Relaxed structures from a DFT study of the reaction SiH* → H* + Si* on Rh(111) precovered with 7.0 SiCl per nm²

They can include metastable forms and reference structures, such as a clean host or a free molecule. Learned potentials proposed many of the starting structures, and made any amorphous part.

A slab (Cl7Rh64Si7), relaxed in rev-vdW-DF2 with the first 32 atoms held:
78
Lattice="10.7803 0 0 -5.3901 9.336 0 0 0 22.5" pbc="T T F"
Rh 0 1.556 6
Rh 2.695 1.556 6
Rh 5.39 1.556 6
Rh 8.085 1.556 6
Rh -1.347 3.89 6
Rh 1.347 3.89 6
Rh 4.043 3.89 6
Rh 6.738 3.89 6
Rh -2.695 6.224 6
Rh 0 6.224 6
Rh 2.695 6.224 6
Rh 5.39 6.224 6
Rh -4.043 8.558 6
Rh -1.348 8.558 6
Rh 1.348 8.558 6
Rh 4.043 8.558 6
Rh 1.347 0.778 8.2
Rh 4.043 0.778 8.2
Rh 6.738 0.778 8.2
Rh 9.433 0.778 8.2
Rh 0 3.112 8.2
Rh 2.695 3.112 8.2
Rh 5.39 3.112 8.2
Rh 8.085 3.112 8.2
Rh -1.347 5.446 8.2
Rh 1.347 5.446 8.2
Rh 4.043 5.446 8.2
Rh 6.738 5.446 8.2
Rh -2.695 7.78 8.2
Rh 0 7.78 8.2
Rh 2.695 7.78 8.2
Rh 5.39 7.78 8.2
Rh -0.003 4.668 10.345
Rh 2.695 4.682 10.348
Rh 5.384 0.004 10.381
Rh 8.081 0 10.384
Rh 1.345 2.325 10.36
Rh 4.055 2.322 10.366
Rh 6.749 2.343 10.389
Rh 9.407 2.344 10.363
Rh 5.389 4.668 10.37
Rh 8.076 4.679 10.388
Rh -4.046 7.017 10.409
Rh -1.368 7.001 10.373
Rh 1.353 7.012 10.355
Rh 4.053 7.01 10.4
Rh -2.699 9.329 10.408
Rh 5.383 9.333 10.395
Rh -0.025 1.609 12.531
Rh 1.341 3.905 12.533
Rh 3.962 3.882 12.537
Rh 2.652 6.196 12.529
Rh 5.396 1.569 12.57
Rh -1.3 3.912 12.591
Rh -2.711 6.213 12.6
Rh 0.064 6.175 12.56
Rh 1.326 8.514 12.576
Rh 2.71 1.595 12.701
Rh 8.087 1.556 12.71
Rh 6.745 3.877 12.701
Rh 5.375 6.203 12.699
Rh -1.326 8.54 12.703
Rh 4.035 8.532 12.758
Rh -4.042 8.599 12.811
Si 4.192 0.819 14.326
Si 1.195 1.13 14.335
Si 8.218 3.186 14.332
Si 5.221 4.516 14.288
Si -1.288 6.833 14.267
Si 2.537 9.253 14.331
Si 5.414 7.681 14.418
Cl 0.934 1.619 16.311
Cl 4.92 4.307 16.303
Cl -1.236 6.678 16.313
Cl 4.332 0.848 16.369
Cl 8.339 3.261 16.373
Cl 2.346 9.084 16.366
Cl 5.546 7.6 16.461
